Relaxed structures: In0.0625Al0.25Ga0.6875As/GaAs0.8125P0.1875 on GaAs(001)

Each layer is strained to the substrate's lattice, and an alloy is one quasirandom cell.

A superlattice of the two layers (Al5As44Ga41In2P4), relaxed in r2SCAN:
96
Lattice="7.9917 0 0 0 7.9917 0 0 0 33.8504" pbc="T T T"
Ga 0 3.999 0.743
Ga 3.996 4.042 0.709
In 3.996 7.948 0.719
Al 0 7.988 0.75
As 2.006 4.009 2.151
As 5.986 4.009 2.151
As 1.912 7.987 2.239
As 6.08 7.987 2.238
Ga 1.995 2.022 3.592
Ga 5.996 2.022 3.59
Ga 1.984 5.976 3.611
Ga 6.008 5.976 3.611
As 3.997 1.999 5.006
As 7.991 2.01 5.008
As 0 5.987 5.033
As 3.996 5.998 5.011
Al 0.001 0.009 6.429
Al 3.995 0.004 6.432
Ga 0.001 3.991 6.416
Ga 3.996 3.996 6.42
As 1.996 0.003 7.848
As 5.995 0.003 7.846
As 1.985 4.001 7.824
As 6.007 3.996 7.823
Ga 1.981 2.02 9.247
Ga 6.011 2.017 9.25
Al 1.98 5.983 9.25
Ga 6.012 5.979 9.25
As 3.996 2.084 10.617
As 3.994 5.904 10.615
As 0 1.995 10.698
As 0.002 5.999 10.699
In 3.997 -0.001 12.135
Al 7.989 0.001 12.129
Ga 3.998 3.994 12.116
Ga 7.99 3.996 12.114
As 1.996 3.994 13.54
As 5.996 3.993 13.542
As 1.898 0.002 13.637
As 6.092 0.003 13.639
Ga 1.976 2.021 15
Ga 6.015 2.021 15.003
Ga 1.981 5.972 14.992
Ga 6.01 5.971 14.993
As 0 2.022 16.442
As 3.995 2.003 16.386
As 0 5.968 16.42
As 3.996 5.989 16.383
Ga 3.996 0 17.796
Ga 3.996 3.996 17.804
Ga 0 7.979 17.815
Ga 0 4.007 17.859
As 2.013 4.005 19.237
As 5.978 4.005 19.237
As 2.005 7.981 19.22
As 5.986 7.981 19.219
Ga 1.999 1.994 20.619
Ga 5.993 1.994 20.619
Ga 2.044 5.996 20.658
Ga 5.948 5.996 20.658
As 0 1.996 22.032
As 3.996 1.995 22.015
As 0 5.994 22.03
P 3.996 5.995 22.015
Ga 0 3.998 23.442
Ga 3.996 4.04 23.373
Ga 3.996 7.945 23.372
Ga 0 7.988 23.442
As 2.024 4.002 24.817
As 5.968 4.002 24.817
As 2.026 7.983 24.812
As 5.966 7.983 24.812
Ga 2.058 1.993 26.217
Ga 5.934 1.993 26.217
Ga 2.052 5.996 26.229
Ga 5.94 5.996 26.229
As 0 1.985 27.571
P 3.996 1.994 27.59
As 0 6.003 27.571
P 3.996 5.994 27.593
Ga 0 4 28.949
Ga 3.996 3.993 28.908
Ga 3.996 7.99 28.917
Ga 0 7.983 28.995
As 2 3.999 30.329
As 5.992 3.999 30.329
As 2.021 7.98 30.372
As 5.971 7.98 30.372
Ga 1.992 2.014 31.742
Ga 6 2.014 31.742
Ga 2.036 5.967 31.777
Ga 5.956 5.967 31.777
As 3.996 2.089 33.113
P 3.996 5.899 33.105
As 0 1.996 33.178
As 0 5.993 33.173
